Relaxed structures: Cu(001) on GaPO4(01−12) (berlinite structure)

The metal film is strained to fit the substrate, and the learned potential PET-MAD placed it. DFT then relaxed the substrate's upper half and the film's two nearest planes, with the rest of the film rigid.

The substrate's slab alone (18 Ga, 72 O and 18 P atoms), relaxed in r2SCAN+rVV10:
108
Lattice="4.8449 0 0 0 27.7136 0 0 0 27.2886" pbc="T T F"
O 3.423 12.635 5.5
O 3.423 26.492 5.5
O 2.491 5.379 5.709
O 2.189 10.275 5.687
O 2.491 19.236 5.709
O 2.189 24.132 5.687
O 0.711 1.066 6.092
O 3.351 7.735 6.13
O 0.711 14.922 6.092
O 3.351 21.592 6.13
P 2.58 11.627 6.325
P 2.58 25.484 6.325
O 2.703 2.506 6.593
O 0.46 3.511 6.568
Ga 3.597 4.092 6.609
Ga 4.74 13.369 6.599
O 2.703 16.363 6.593
O 0.46 17.368 6.568
Ga 3.597 17.949 6.609
Ga 4.74 27.226 6.599
P 2.809 6.449 6.788
P 2.809 20.306 6.788
P 1.225 2.236 6.932
O 1.346 12.3 6.93
P 1.225 16.093 6.932
O 1.346 26.157 6.93
Ga 3.256 9.304 7.031
Ga 3.256 23.161 7.031
O 3.576 11.097 7.419
O 3.576 24.954 7.419
O 3.885 5.675 7.597
O 3.885 19.532 7.597
O 1.623 6.862 7.692
O 1.623 20.718 7.692
O 3.688 13.845 8.04
O 3.688 27.702 8.04
O 1.105 1.915 8.437
O 1.105 15.772 8.437
O 3.729 8.66 8.71
O 3.729 22.516 8.71
O 3.189 3.619 9.442
O 0.649 10.251 9.437
O 3.189 17.476 9.442
O 0.649 24.108 9.437
Ga 1.326 6.473 9.5
P 3.752 13.405 9.506
Ga 1.326 20.329 9.5
P 3.752 27.262 9.506
O 3.016 12.082 9.761
O 3.016 25.939 9.761
Ga 2.193 2.157 9.899
O 0.376 4.962 9.894
P 4.608 9.085 9.899
O 0.376 13.209 9.904
Ga 2.193 16.014 9.899
O 0.376 18.819 9.894
P 4.608 22.942 9.899
O 0.376 27.066 9.904
O 2.994 6.036 10.184
O 2.984 19.923 10.17
Ga 1.325 25.557 10.236
P 3.785 4.746 10.35
O 0.705 7.951 10.287
P 3.764 18.622 10.326
O 0.726 21.834 10.272
O 3.163 0.674 10.363
Ga 1.321 11.699 10.362
O 3.171 14.544 10.38
O 3.726 9.39 11.119
O 3.661 23.284 11.08
O 1.067 16.215 11.327
O 1.65 2.645 11.546
O 3.847 4.292 11.845
O 3.69 18.18 11.816
O 0.996 25.1 11.956
O 1.178 6.079 12.059
O 1.617 11.319 12.139
O 0.845 20.163 12.094
O 3.935 12.382 12.227
O 0.666 0.774 12.724
P 1.277 15.911 12.823
O 2.845 26.508 12.795
P 1.631 1.949 12.927
Ga 3.743 8.805 12.884
Ga 3.319 22.931 12.887
Ga 0.441 4.612 12.99
P 2.822 11.653 13.042
Ga 0.145 18.696 13.027
Ga 3.645 14.01 13.141
O 2.754 15.601 13.1
P 1.712 25.541 13.239
P 1.341 6.954 13.334
O 0.597 8.294 13.286
O 0.47 14.698 13.284
P 0.942 21.055 13.371
O 0.153 22.369 13.361
Ga 4.142 27.577 13.383
O 2.961 1.433 13.488
O 2.823 7.34 13.505
O 2.416 21.458 13.535
O 0.903 17.169 13.631
O 3.289 10.362 13.724
O 1.051 3.072 13.819
O 2.434 24.302 13.819
O 2.535 12.768 14.087
O 0.653 26.22 14.125
O 0.788 5.937 14.368
O 0.401 20.015 14.398

The substrate's slab alone (18 Ga, 72 O and 18 P atoms), relaxed in r2SCAN+rVV10:
108
Lattice="4.8449 0 0 0 27.7136 0 0 0 27.2886" pbc="T T F"
O 3.423 12.635 5.5
O 3.423 26.492 5.5
O 2.491 5.379 5.709
O 2.189 10.275 5.687
O 2.491 19.236 5.709
O 2.189 24.132 5.687
O 0.711 1.066 6.092
O 3.351 7.735 6.13
O 0.711 14.922 6.092
O 3.351 21.592 6.13
P 2.58 11.627 6.325
P 2.58 25.484 6.325
O 2.703 2.506 6.593
O 0.46 3.511 6.568
Ga 3.597 4.092 6.609
Ga 4.74 13.369 6.599
O 2.703 16.363 6.593
O 0.46 17.368 6.568
Ga 3.597 17.949 6.609
Ga 4.74 27.226 6.599
P 2.809 6.449 6.788
P 2.809 20.306 6.788
P 1.225 2.236 6.932
O 1.346 12.3 6.93
P 1.225 16.093 6.932
O 1.346 26.157 6.93
Ga 3.256 9.304 7.031
Ga 3.256 23.161 7.031
O 3.576 11.097 7.419
O 3.576 24.954 7.419
O 3.885 5.675 7.597
O 3.885 19.532 7.597
O 1.623 6.862 7.692
O 1.623 20.718 7.692
O 3.688 13.845 8.04
O 3.688 27.702 8.04
O 1.105 1.915 8.437
O 1.105 15.772 8.437
O 3.729 8.66 8.71
O 3.729 22.516 8.71
O 3.189 3.619 9.442
O 0.649 10.251 9.437
O 3.189 17.476 9.442
O 0.649 24.108 9.437
Ga 1.326 6.473 9.5
P 3.752 13.405 9.506
Ga 1.326 20.329 9.5
P 3.752 27.262 9.506
O 3.016 12.082 9.761
O 3.016 25.939 9.761
Ga 2.193 2.157 9.899
O 0.376 4.962 9.894
P 4.608 9.085 9.899
O 0.376 13.209 9.904
Ga 2.193 16.014 9.899
O 0.376 18.819 9.894
P 4.608 22.942 9.899
O 0.376 27.066 9.904
O 3.008 6.077 10.12
O 3.008 19.934 10.12
P 3.767 4.775 10.315
O 0.698 7.949 10.29
P 3.767 18.632 10.315
O 0.698 21.806 10.29
O 3.17 0.687 10.38
Ga 1.323 11.699 10.361
O 3.17 14.544 10.38
Ga 1.323 25.556 10.361
O 3.717 9.405 11.11
O 3.717 23.262 11.11
O 1.076 2.364 11.336
O 1.076 16.221 11.336
O 3.718 4.376 11.823
O 3.718 18.233 11.823
O 1.15 6.166 12.045
O 1.15 20.022 12.045
O 1.597 11.329 12.148
O 1.597 25.185 12.148
O 3.913 12.386 12.225
O 3.913 26.243 12.225
P 1.286 2.027 12.826
P 1.286 15.884 12.826
Ga 3.76 8.858 12.877
Ga 3.76 22.715 12.877
Ga 0.25 4.814 12.983
Ga 0.25 18.671 12.983
Ga 3.655 0.149 13.145
O 2.77 1.738 13.097
P 2.799 11.669 13.053
Ga 3.655 14.005 13.145
O 2.77 15.595 13.097
P 2.799 25.526 13.053
O 0.642 8.412 13.25
O 0.642 22.269 13.25
O 0.498 0.795 13.26
P 1.344 7.051 13.312
O 0.498 14.652 13.26
P 1.344 20.908 13.312
O 2.842 7.373 13.477
O 2.842 21.23 13.477
O 0.88 3.258 13.651
O 3.271 10.381 13.74
O 0.879 17.115 13.651
O 3.271 24.238 13.74
O 2.527 12.781 14.102
O 2.527 26.638 14.102
O 0.724 6.085 14.358
O 0.724 19.942 14.358

The strained film alone (88 Cu atoms), relaxed in r2SCAN+rVV10:
88
Lattice="4.8449 0 0 0 27.7136 0 0 0 27.2886" pbc="T T F"
Cu 2.04 1.558 16.261
Cu 4.462 1.558 16.261
Cu 2.04 4.078 16.261
Cu 4.462 4.078 16.261
Cu 2.04 6.597 16.261
Cu 4.462 6.597 16.261
Cu 2.04 9.117 16.261
Cu 4.462 9.117 16.261
Cu 2.04 11.636 16.261
Cu 4.462 11.636 16.261
Cu 2.04 14.156 16.261
Cu 4.462 14.156 16.261
Cu 2.04 16.675 16.261
Cu 4.462 16.675 16.261
Cu 2.04 19.194 16.261
Cu 4.462 19.194 16.261
Cu 2.04 21.714 16.261
Cu 4.462 21.714 16.261
Cu 2.04 24.233 16.261
Cu 4.462 24.233 16.261
Cu 2.04 26.753 16.261
Cu 4.462 26.753 16.261
Cu 0.828 0.299 18.044
Cu 3.25 0.299 18.044
Cu 0.828 2.818 18.044
Cu 3.25 2.818 18.044
Cu 0.828 5.338 18.044
Cu 3.25 5.338 18.044
Cu 0.828 7.857 18.044
Cu 3.25 7.857 18.044
Cu 0.828 10.376 18.044
Cu 3.25 10.376 18.044
Cu 0.828 12.896 18.044
Cu 3.25 12.896 18.044
Cu 0.828 15.415 18.044
Cu 3.25 15.415 18.044
Cu 0.828 17.935 18.044
Cu 3.25 17.935 18.044
Cu 0.828 20.454 18.044
Cu 3.25 20.454 18.044
Cu 0.828 22.973 18.044
Cu 3.25 22.973 18.044
Cu 0.828 25.493 18.044
Cu 3.25 25.493 18.044
Cu 2.038 1.56 19.895
Cu 4.46 1.56 19.895
Cu 2.038 4.079 19.895
Cu 4.46 4.079 19.895
Cu 2.038 6.599 19.895
Cu 4.46 6.599 19.895
Cu 2.038 9.118 19.895
Cu 4.46 9.118 19.895
Cu 2.038 11.637 19.895
Cu 4.46 11.637 19.895
Cu 2.038 14.157 19.895
Cu 4.46 14.157 19.895
Cu 2.038 16.676 19.895
Cu 4.46 16.676 19.895
Cu 2.038 19.196 19.895
Cu 4.46 19.196 19.895
Cu 2.038 21.715 19.895
Cu 4.46 21.715 19.895
Cu 2.038 24.234 19.895
Cu 4.46 24.234 19.895
Cu 2.038 26.754 19.895
Cu 4.46 26.754 19.895
Cu 0.827 0.3 21.675
Cu 3.249 0.3 21.675
Cu 0.827 2.819 21.675
Cu 3.249 2.819 21.675
Cu 0.827 5.339 21.675
Cu 3.249 5.339 21.675
Cu 0.827 7.858 21.675
Cu 3.249 7.858 21.675
Cu 0.827 10.378 21.675
Cu 3.249 10.378 21.675
Cu 0.827 12.897 21.675
Cu 3.249 12.897 21.675
Cu 0.827 15.417 21.675
Cu 3.249 15.417 21.675
Cu 0.827 17.936 21.675
Cu 3.249 17.936 21.675
Cu 0.827 20.455 21.675
Cu 3.249 20.455 21.675
Cu 0.827 22.975 21.675
Cu 3.249 22.975 21.675
Cu 0.827 25.494 21.675
Cu 3.249 25.494 21.675
